Relaxed structures from a DFT study of Si at the coincidence interface of Cu(111) with Ta-terminated trigonal Ta2N(0001)

They can include metastable forms and reference structures, such as a clean host or a free molecule. Learned potentials proposed many of the starting structures, and made any amorphous part.

A periodic cell (Cu91N18SiTa36), relaxed in r2SCAN with the first 31 atoms held:
146
Lattice="8.849 2.1896 0 -6.3207 6.5687 0 0 0 24.4581" pbc="T T T"
N 0.414 4.614 19.546
N 3.371 5.349 19.546
N 1.256 7.543 19.546
N -0.437 1.718 19.59
N 2.528 2.434 19.555
N 5.494 3.158 19.59
N -2.545 3.871 19.59
N -4.647 6.081 19.555
N -1.689 6.802 19.555
Ta 1.271 1.219 20.847
Ta 4.208 1.929 20.847
Ta -2.966 5.6 20.847
Ta 7.206 2.64 20.903
Ta -0.844 3.46 20.903
Ta 2.095 4.14 20.853
Ta 4.999 4.837 20.903
Ta 0.005 6.324 20.853
Ta 2.941 7.042 20.853
Cu 0.53 4.938 23.033
Cu 3.032 5.288 23.033
Cu -3.376 7.295 23.031
Cu 1.479 7.28 23.033
Cu 0.284 0.52 23.115
Cu 1.645 2.766 23.072
Cu 4.096 3.133 23.115
Cu -1.868 5.094 23.115
Cu -4.493 5.151 23.072
Cu -0.961 7.4 23.072
Cu -0.794 2.678 23.284
Cu 6.504 2.988 23.284
Cu 5.651 5.271 23.284
Cu 3.012 2.153 0.715
Cu 1.788 4.332 0.672
Cu -2.071 6.531 0.726
Cu 0.43 6.495 0.68
Cu -4.588 6.553 0.718
Cu 2.981 6.591 0.683
Cu 0.513 2.106 0.797
Cu 5.463 2.142 0.812
Cu 7.989 2.146 0.755
Cu -0.754 4.3 0.757
Cu -3.304 4.416 0.817
Cu 4.284 4.407 0.765
Cu -2.061 2.159 0.882
Cu -0.741 1.396 2.838
Cu 1.794 1.408 2.824
Cu 4.292 1.389 2.83
Cu 0.53 3.596 2.81
Cu 3.039 3.593 2.802
Cu -3.288 5.803 2.842
Cu -0.753 5.775 2.794
Cu 1.777 5.776 2.761
Cu 4.288 5.794 2.821
Cu 0.507 7.949 2.801
Cu 3.04 7.977 2.788
Cu -2.018 3.609 2.851
Cu 5.55 3.585 2.851
Cu 0.56 0.649 4.869
Cu -0.704 2.841 4.875
Cu 1.816 2.849 4.904
Cu 4.332 2.837 4.885
Cu 6.873 2.827 4.858
Cu -4.515 5.019 4.882
Cu -1.968 5.029 4.884
Cu 0.562 5.025 4.882
Cu 3.066 5.021 4.896
Cu 5.596 5.024 4.883
Cu -3.239 7.227 4.899
Cu -0.705 7.206 4.867
Cu 1.82 7.2 4.852
Cu -1.936 2.079 6.894
Cu 5.644 2.077 6.897
Cu 8.174 2.075 6.889
Cu -3.196 4.276 6.923
Cu -4.461 6.451 6.915
Cu -1.938 6.455 6.924
Cu 0.601 2.088 6.951
Cu 3.125 2.114 6.968
Cu -0.647 4.255 6.957
Cu 1.859 4.276 7.048
Cu 4.37 4.28 6.961
Cu 0.596 6.441 6.953
Cu 3.093 6.449 6.976
Cu -0.668 1.331 8.929
Cu 5.708 3.48 8.924
Cu 0.645 7.92 8.928
Cu 1.917 1.291 8.952
Cu 4.424 1.301 8.959
Cu -1.914 3.505 8.956
Cu -3.162 5.706 9.004
Cu -0.682 5.695 8.99
Cu 4.455 5.752 8.985
Cu 3.169 7.934 8.959
Cu 0.659 3.448 9.158
Cu 3.237 3.54 9.172
Cu 1.848 5.726 9.225
Cu 0.504 1.117 11.039
Cu 4.794 2.323 11.107
Cu -1.01 2.748 11.082
Si 2.012 4.15 11.145
Cu 5.414 4.47 11.081
Cu 0.08 7.016 11.059
Cu 2.228 7.534 11.112
Cu 2.577 1.992 11.182
Cu 7.061 2.745 11.206
Cu -2.651 4.395 11.197
Cu -0.112 4.795 11.185
Cu 3.567 5.745 11.219
Cu -4.374 5.946 11.223
Cu -2.136 6.631 11.189
Ta 0.806 2.954 13.265
Ta 3.717 3.684 13.27
Ta 1.633 5.839 13.277
Ta 2.897 0.734 13.396
Ta 5.84 1.472 13.37
Ta 8.82 2.211 13.371
Ta 6.693 4.415 13.369
Ta -1.329 5.144 13.394
Ta 4.608 6.589 13.4
N -0.453 1.732 14.645
N 2.483 2.47 14.638
N 5.424 3.187 14.642
N 0.395 4.629 14.64
N 3.315 5.358 14.64
N 1.228 7.55 14.642
N -2.558 3.9 14.688
N -4.684 6.095 14.684
N -1.722 6.84 14.685
Ta 1.225 1.238 15.934
Ta 4.182 1.969 15.936
Ta 7.129 2.691 15.934
Ta -0.873 3.417 15.939
Ta 2.074 4.152 15.933
Ta 5.021 4.874 15.939
Ta -2.984 5.612 15.944
Ta -0.028 6.343 15.936
Ta 2.909 7.07 15.939
Ta 2.939 0.728 18.282
Ta 5.889 1.462 18.288
Ta 8.839 2.194 18.289
Ta 0.829 2.914 18.292
Ta 3.787 3.643 18.295
Ta 6.732 4.377 18.308
Ta -1.278 5.104 18.29
Ta 1.675 5.836 18.285
Ta 4.629 6.564 18.291

A slab (Cu91N18SiTa36), relaxed in r2SCAN with the first 31 atoms held:
146
Lattice="8.849 2.1896 0 -6.3207 6.5687 0 0 0 35.14" pbc="T T F"
N -0.431 1.711 12.709
N 2.533 2.427 12.674
N 5.499 3.151 12.709
N -2.539 3.864 12.709
N 0.419 4.607 12.664
N 3.376 5.342 12.664
N -4.642 6.074 12.674
N -1.684 6.795 12.674
N 1.262 7.536 12.664
Ta 1.276 1.212 13.966
Ta 4.213 1.922 13.966
Ta 7.211 2.633 14.022
Ta -0.839 3.453 14.022
Ta 2.1 4.133 13.972
Ta 5.005 4.83 14.022
Ta -2.961 5.592 13.966
Ta 0.01 6.317 13.972
Ta 2.946 7.035 13.972
Cu 0.289 0.513 16.234
Cu 1.651 2.758 16.191
Cu 4.101 3.126 16.234
Cu 0.535 4.931 16.152
Cu -4.488 5.143 16.191
Cu -1.862 5.087 16.234
Cu 3.038 5.28 16.152
Cu -3.371 7.288 16.15
Cu 1.484 7.273 16.152
Cu -0.956 7.393 16.191
Cu -0.789 2.671 16.403
Cu 6.509 2.981 16.403
Cu 5.657 5.264 16.403
Si 1.268 1.21 4.603
Ta 0.835 2.934 6.469
Ta 3.808 3.654 6.506
Ta 6.724 4.376 6.501
Ta -1.263 5.101 6.505
Ta 1.682 5.831 6.51
Ta 4.64 6.541 6.506
Ta -3.347 7.282 6.466
Ta -0.421 8.018 6.505
Ta 2.51 8.733 6.468
N -0.42 1.692 7.756
N 2.527 2.42 7.754
N 5.479 3.16 7.786
N -2.531 3.876 7.786
N 0.412 4.644 7.794
N 3.379 5.34 7.786
N -4.636 6.077 7.754
N -1.653 6.793 7.792
N 1.239 7.511 7.793
Ta 1.265 1.207 9.016
Ta 4.213 1.937 9.04
Ta 7.164 2.668 9.043
Ta -0.842 3.394 9.043
Ta 2.11 4.126 9.042
Ta -2.951 5.586 9.039
Ta 2.95 7.047 9.042
Ta 5.058 4.857 9.06
Ta -0.001 6.315 9.079
Ta 0.839 2.903 11.392
Ta 3.796 3.633 11.403
Ta 6.745 4.367 11.422
Ta -1.271 5.093 11.407
Ta 1.689 5.827 11.398
Ta -6.317 6.565 11.392
Ta 4.641 6.557 11.402
Ta -3.372 7.288 11.384
Ta -0.422 8.025 11.406
Cu 2.962 2.172 18.297
Cu 7.943 2.169 18.339
Cu -0.8 4.319 18.34
Cu 1.742 4.354 18.255
Cu 4.237 4.43 18.34
Cu 0.381 6.519 18.256
Cu -4.634 6.572 18.297
Cu -2.118 6.553 18.297
Cu 2.936 6.614 18.256
Cu 0.467 2.127 18.389
Cu 5.412 2.168 18.388
Cu -3.347 4.433 18.39
Cu 6.744 4.37 18.468
Cu 1.686 5.826 20.332
Cu -0.83 1.438 20.44
Cu 1.704 1.441 20.412
Cu 4.2 1.435 20.412
Cu 0.44 3.637 20.392
Cu 2.954 3.634 20.372
Cu 5.464 3.632 20.439
Cu -2.104 3.653 20.44
Cu -3.374 5.845 20.412
Cu -0.846 5.824 20.373
Cu 4.205 5.843 20.391
Cu 0.414 8.001 20.391
Cu 2.95 8.021 20.373
Cu 0.422 5.097 22.439
Cu 2.943 5.091 22.438
Cu 1.687 7.276 22.437
Cu 0.427 0.706 22.472
Cu -0.84 2.905 22.476
Cu 1.685 2.903 22.46
Cu 4.204 2.899 22.473
Cu 6.741 2.896 22.476
Cu -4.638 5.092 22.46
Cu -2.107 5.101 22.473
Cu 5.472 5.094 22.476
Cu -3.373 7.282 22.484
Cu -0.845 7.28 22.46
Cu 0.419 2.172 24.531
Cu 2.943 2.176 24.536
Cu 5.472 2.175 24.531
Cu 8.004 2.168 24.525
Cu -3.374 4.365 24.531
Cu -0.843 4.367 24.524
Cu 1.68 4.365 24.514
Cu 4.205 4.365 24.524
Cu 6.738 4.363 24.532
Cu -4.638 6.55 24.536
Cu -2.108 6.556 24.536
Cu 0.419 6.554 24.515
Cu 2.946 6.551 24.515
Cu -0.849 1.435 26.584
Cu 1.679 1.437 26.59
Cu 4.207 1.439 26.59
Cu -2.11 3.629 26.584
Cu 0.416 3.628 26.581
Cu 2.94 3.629 26.584
Cu 5.469 3.63 26.584
Cu -3.375 5.817 26.591
Cu -0.846 5.819 26.583
Cu 1.679 5.818 26.577
Cu 4.206 5.819 26.582
Cu 0.416 8.007 26.581
Cu 2.944 8.005 26.584
Cu 0.414 0.705 28.627
Cu -0.849 2.896 28.624
Cu 1.678 2.896 28.626
Cu 4.207 2.898 28.627
Cu 6.735 2.897 28.624
Cu -4.641 5.085 28.627
Cu -2.111 5.086 28.627
Cu 0.417 5.086 28.623
Cu 2.943 5.086 28.624
Cu 5.472 5.087 28.624
Cu -3.377 7.275 28.631
Cu -0.847 7.276 28.626
Cu 1.68 7.274 28.623

A slab (Cu91N18SiTa36), relaxed in r2SCAN with the first 31 atoms held:
146
Lattice="8.849 2.1896 0 -6.3207 6.5687 0 0 0 35.14" pbc="T T F"
N -0.431 1.711 12.709
N 2.533 2.427 12.674
N 5.499 3.151 12.709
N -2.539 3.864 12.709
N 0.419 4.607 12.664
N 3.376 5.342 12.664
N -4.642 6.074 12.674
N -1.684 6.795 12.674
N 1.262 7.536 12.664
Ta 1.276 1.212 13.966
Ta 4.213 1.922 13.966
Ta 7.211 2.633 14.022
Ta -0.839 3.453 14.022
Ta 2.1 4.133 13.972
Ta 5.005 4.83 14.022
Ta -2.961 5.592 13.966
Ta 0.01 6.317 13.972
Ta 2.946 7.035 13.972
Cu 0.289 0.513 16.234
Cu 1.651 2.758 16.191
Cu 4.101 3.126 16.234
Cu 0.535 4.931 16.152
Cu -4.488 5.143 16.191
Cu -1.862 5.087 16.234
Cu 3.038 5.28 16.152
Cu -3.371 7.288 16.15
Cu 1.484 7.273 16.152
Cu -0.956 7.393 16.191
Cu -0.789 2.671 16.403
Cu 6.509 2.981 16.403
Cu 5.657 5.264 16.403
Si 1.418 0.582 4.564
Ta 2.99 0.75 6.471
Ta 8.798 2.188 6.472
Ta 0.84 2.912 6.467
Ta 3.797 3.674 6.517
Ta -4.221 4.399 6.472
Ta 6.722 4.397 6.514
Ta -1.266 5.106 6.498
Ta 1.681 5.837 6.503
Ta -0.423 8.025 6.529
N -0.416 1.707 7.768
N 2.514 2.432 7.767
N 5.476 3.168 7.791
N -2.542 3.89 7.779
N 0.418 4.616 7.772
N 3.382 5.358 7.78
N -4.639 6.088 7.772
N -1.652 6.777 7.801
N 1.244 7.497 7.804
Ta 1.264 1.207 9.031
Ta 4.212 1.933 9.032
Ta 7.166 2.664 9.036
Ta -0.84 3.394 9.041
Ta 2.107 4.124 9.04
Ta -2.945 5.58 9.049
Ta 5.057 4.859 9.058
Ta 0.002 6.301 9.075
Ta 2.948 7.039 9.052
Ta 0.838 2.906 11.39
Ta 3.796 3.632 11.398
Ta 6.744 4.367 11.418
Ta -1.272 5.094 11.409
Ta 1.688 5.827 11.399
Ta -6.319 6.567 11.397
Ta 4.64 6.555 11.403
Ta -3.372 7.29 11.389
Ta -0.422 8.025 11.396
Cu 2.962 2.172 18.296
Cu 7.943 2.169 18.339
Cu -0.8 4.319 18.34
Cu 1.741 4.353 18.255
Cu 4.237 4.429 18.339
Cu 0.381 6.519 18.255
Cu -4.634 6.571 18.297
Cu -2.118 6.552 18.297
Cu 2.936 6.613 18.256
Cu 0.467 2.127 18.389
Cu 5.411 2.167 18.389
Cu -3.347 4.433 18.39
Cu 6.743 4.369 18.468
Cu 1.686 5.825 20.332
Cu -0.83 1.437 20.44
Cu 1.704 1.44 20.412
Cu 4.2 1.434 20.412
Cu 0.439 3.636 20.392
Cu 2.953 3.633 20.372
Cu 5.464 3.631 20.439
Cu -2.104 3.652 20.44
Cu -3.374 5.844 20.413
Cu -0.846 5.823 20.373
Cu 4.205 5.841 20.391
Cu 0.413 7.999 20.391
Cu 2.95 8.02 20.373
Cu 0.422 5.096 22.439
Cu 2.942 5.09 22.438
Cu 1.687 7.274 22.438
Cu 0.426 0.704 22.472
Cu -0.84 2.903 22.476
Cu 1.685 2.901 22.46
Cu 4.203 2.898 22.473
Cu 6.741 2.894 22.475
Cu -4.638 5.091 22.46
Cu -2.107 5.1 22.473
Cu 5.472 5.092 22.476
Cu -3.373 7.28 22.485
Cu -0.845 7.279 22.461
Cu 0.418 2.17 24.531
Cu 2.942 2.174 24.536
Cu 5.472 2.173 24.531
Cu 8.004 2.167 24.525
Cu -3.374 4.364 24.531
Cu -0.844 4.366 24.524
Cu 1.68 4.364 24.514
Cu 4.204 4.364 24.524
Cu 6.738 4.362 24.532
Cu -4.638 6.549 24.536
Cu 2.945 6.55 24.515
Cu -2.109 6.555 24.536
Cu 0.419 6.552 24.515
Cu -0.849 1.434 26.584
Cu 1.678 1.435 26.59
Cu 4.207 1.438 26.59
Cu -2.111 3.628 26.584
Cu 0.415 3.627 26.581
Cu 2.94 3.628 26.584
Cu 5.468 3.628 26.584
Cu -3.376 5.816 26.591
Cu -0.846 5.817 26.583
Cu 1.679 5.816 26.577
Cu 4.206 5.817 26.582
Cu 0.415 8.005 26.582
Cu 2.944 8.003 26.584
Cu 0.414 0.704 28.628
Cu -0.849 2.894 28.624
Cu 1.678 2.895 28.626
Cu 4.206 2.896 28.627
Cu 6.735 2.895 28.624
Cu -4.641 5.084 28.627
Cu -2.111 5.085 28.627
Cu 0.416 5.084 28.623
Cu 2.942 5.085 28.624
Cu 5.472 5.086 28.625
Cu -3.377 7.274 28.632
Cu -0.848 7.275 28.626
Cu 1.679 7.273 28.623

A slab (Cu90N18SiTa36), relaxed in r2SCAN with the first 31 atoms held:
145
Lattice="8.849 2.1896 0 -6.3207 6.5687 0 0 0 35.14" pbc="T T F"
N -0.431 1.711 12.709
N 2.533 2.427 12.674
N 5.499 3.151 12.709
N -2.539 3.864 12.709
N 0.419 4.607 12.664
N 3.376 5.342 12.664
N -4.642 6.074 12.674
N -1.684 6.795 12.674
N 1.262 7.536 12.664
Ta 1.276 1.212 13.966
Ta 4.213 1.922 13.966
Ta 7.211 2.633 14.022
Ta -0.839 3.453 14.022
Ta 2.1 4.133 13.972
Ta 5.005 4.83 14.022
Ta -2.961 5.592 13.966
Ta 0.01 6.317 13.972
Ta 2.946 7.035 13.972
Cu 0.289 0.513 16.234
Cu 1.651 2.758 16.191
Cu 4.101 3.126 16.234
Cu 0.535 4.931 16.152
Cu -4.488 5.143 16.191
Cu -1.862 5.087 16.234
Cu 3.038 5.28 16.152
Cu -3.371 7.288 16.15
Cu 1.484 7.273 16.152
Cu -0.956 7.393 16.191
Cu -0.789 2.671 16.403
Cu 6.509 2.981 16.403
Cu 5.657 5.264 16.403
Ta 0.84 2.913 6.502
Ta 3.793 3.643 6.502
Ta 6.741 4.372 6.498
Ta -1.265 5.101 6.502
Ta 1.684 5.832 6.507
Ta 4.635 6.561 6.502
Ta -3.372 7.292 6.501
Ta -0.422 8.023 6.502
Ta 2.526 8.753 6.501
N -0.424 1.695 7.778
N 2.528 2.424 7.777
N 5.479 3.157 7.779
N -2.528 3.882 7.778
N 0.419 4.612 7.779
N 3.373 5.344 7.779
N -4.636 6.075 7.777
N -1.687 6.804 7.777
N 1.263 7.537 7.779
Ta 1.264 1.209 9.038
Ta 4.214 1.938 9.038
Ta 7.162 2.668 9.042
Ta -0.843 3.397 9.042
Ta 2.108 4.127 9.041
Ta 5.057 4.858 9.043
Ta -2.951 5.587 9.038
Ta -0.001 6.316 9.041
Ta 2.948 7.048 9.041
Ta 0.838 2.905 11.395
Ta 3.797 3.634 11.397
Ta 6.742 4.368 11.417
Ta -1.27 5.096 11.397
Ta 1.685 5.827 11.388
Ta 4.64 6.555 11.396
Ta -3.371 7.287 11.388
Ta -0.422 8.023 11.395
Ta 2.53 8.753 11.396
Cu 2.96 2.171 18.295
Cu 7.941 2.167 18.338
Cu -0.803 4.317 18.339
Cu 1.739 4.353 18.256
Cu 4.235 4.428 18.338
Cu 0.38 6.517 18.256
Cu -4.636 6.569 18.296
Cu -2.12 6.551 18.296
Cu 2.933 6.611 18.256
Cu 0.464 2.126 18.389
Cu 5.411 2.166 18.388
Cu -3.349 4.43 18.39
Cu 6.742 4.367 18.465
Cu 1.683 5.824 20.336
Cu -0.835 1.437 20.439
Cu 1.7 1.439 20.408
Cu 4.199 1.433 20.407
Cu -2.106 3.647 20.439
Cu 0.436 3.636 20.392
Cu 2.952 3.633 20.371
Cu 5.465 3.631 20.439
Cu -3.377 5.841 20.409
Cu -0.848 5.82 20.372
Cu 4.202 5.837 20.391
Cu 0.413 7.998 20.39
Cu 2.946 8.018 20.371
Cu 0.417 5.093 22.442
Cu 2.94 5.084 22.442
Cu 1.686 7.273 22.443
Cu 0.421 0.704 22.466
Cu -0.844 2.9 22.479
Cu 1.681 2.901 22.453
Cu 4.205 2.895 22.468
Cu 6.739 2.892 22.48
Cu -4.642 5.085 22.453
Cu -2.11 5.093 22.467
Cu 5.471 5.088 22.481
Cu -3.376 7.277 22.471
Cu -0.845 7.275 22.454
Cu 0.417 2.165 24.532
Cu 2.94 2.171 24.515
Cu 5.469 2.164 24.532
Cu 8.001 2.163 24.531
Cu -3.379 4.357 24.532
Cu -0.85 4.358 24.529
Cu 1.674 4.356 24.518
Cu 4.204 4.355 24.53
Cu 6.735 4.355 24.546
Cu -4.645 6.539 24.516
Cu -2.108 6.545 24.515
Cu 0.417 6.549 24.517
Cu 2.944 6.54 24.518
Cu -0.843 1.431 26.594
Cu 1.686 1.424 26.572
Cu 4.192 1.427 26.572
Cu -2.12 3.631 26.594
Cu 0.416 3.613 26.591
Cu 2.936 3.631 26.578
Cu 5.462 3.615 26.595
Cu -3.379 5.825 26.573
Cu -0.842 5.808 26.578
Cu 1.676 5.811 26.579
Cu 4.208 5.82 26.592
Cu 0.401 8.001 26.592
Cu 2.933 7.994 26.58
Cu 0.436 0.701 28.643
Cu -0.861 2.901 28.623
Cu 1.692 2.864 28.642
Cu 4.189 2.866 28.644
Cu 6.741 2.89 28.623
Cu -4.636 5.109 28.641
Cu -2.133 5.105 28.643
Cu 0.417 5.068 28.618
Cu 2.944 5.091 28.619
Cu 5.461 5.072 28.623
Cu -0.885 7.265 28.64
Cu 1.66 7.268 28.619
Si -3.385 7.269 28.652
